Relaxed structures: I4/mcm W5Si3(100) on Fm-3m PbSe(100)

2 cells of W5Si3(100) on 5 of PbSe(100), with [001] along [01-3]; the film is strained by +1.3% and −1.4% in the plane and +0.2% along its normal. The learned potential PET-MAD placed the film on the substrate, for up to three pairs of terminations. DFT then relaxed up to 6 Å on each side of the interface, with the rest of the substrate held and the rest of the film rigid, and the same atoms of each slab alone.

The strained slab of I4/mcm W5Si3(100) alone (36 Si and 60 W atoms), relaxed in r2SCAN+rVV10:
96
Lattice="4.3452 8.6904 0 -8.6904 4.3452 0 0 0 28" pbc="T T F"
W -1.96 1.287 6.922
W 0.375 2.835 6.922
W 0.212 5.633 6.922
W 2.548 7.18 6.922
Si -1.855 3.95 7.426
Si -8.421 4.517 7.427
Si 0.317 8.296 7.426
Si -6.248 8.862 7.427
W -3.698 2.156 8.572
W -6.579 6.312 8.573
W -1.525 6.501 8.572
W -4.406 10.657 8.573
Si -5.138 4.234 8.945
Si -4.052 6.406 8.944
Si -2.965 8.579 8.945
Si -1.88 10.751 8.944
W -0.793 2.061 9.24
W 0.293 4.234 9.24
W 1.38 6.407 9.24
W 2.466 8.579 9.24
W -7.625 4.12 9.91
W -2.651 4.348 9.91
W -5.453 8.465 9.91
W -0.479 8.693 9.91
Si -2.812 1.713 10.855
Si -0.64 6.058 10.855
Si -7.464 6.755 10.856
Si -5.292 11.1 10.856
W -5.075 2.844 11.306
W -5.202 5.624 11.307
W -2.902 7.189 11.306
W -3.03 9.969 11.307
W -0.656 0.635 11.854
W -0.93 3.488 11.854
W 1.516 4.981 11.854
W 1.242 7.833 11.854
Si -7.137 3.877 12.389
Si -3.139 4.591 12.388
Si -4.965 8.222 12.389
Si -0.967 8.937 12.388
W -3.279 1.946 13.274
W -1.106 6.291 13.274
W -6.997 6.525 13.277
W -4.824 10.87 13.277
Si -0.794 2.061 14
W -5.138 4.23 14.001
Si 0.292 4.234 14.001
W -4.055 6.404 14
Si 1.378 6.406 14
W -2.966 8.575 14.001
Si 2.464 8.579 14.001
W -1.882 10.749 14
W -2.193 4.118 14.725
W -8.086 4.352 14.723
W -0.02 8.463 14.725
W -5.913 8.697 14.723
Si -4.223 2.413 15.616
Si -6.057 6.052 15.614
Si -2.05 6.758 15.616
Si -3.885 10.398 15.614
W -2.006 1.312 16.132
W 0.422 2.814 16.13
W 0.166 5.657 16.132
W 2.594 7.159 16.13
W -6.285 3.451 16.711
W -3.994 5.019 16.713
W -4.112 7.796 16.711
W -1.822 9.364 16.713
Si -1.737 3.89 17.129
Si -8.54 4.576 17.127
Si 0.435 8.235 17.129
Si -6.367 8.921 17.127
W -3.758 2.187 18.088
W -6.514 6.284 18.086
W -1.585 6.532 18.088
W -4.342 10.629 18.086
W -0.791 2.06 18.721
W 0.292 4.234 18.721
W 1.381 6.406 18.721
W 2.465 8.579 18.721
Si -5.139 4.231 19.071
Si -4.053 6.407 19.075
Si -2.967 8.576 19.071
Si -1.88 10.752 19.075
W -7.684 4.153 19.444
W -2.59 4.317 19.446
W -5.511 8.498 19.444
W -0.417 8.663 19.446
Si -2.951 1.785 20.477
Si -0.778 6.13 20.477
Si -7.323 6.684 20.468
Si -5.15 11.03 20.468
W -0.76 0.7 21.108
W -0.809 3.441 21.108
W 1.412 5.045 21.108
W 1.363 7.786 21.108
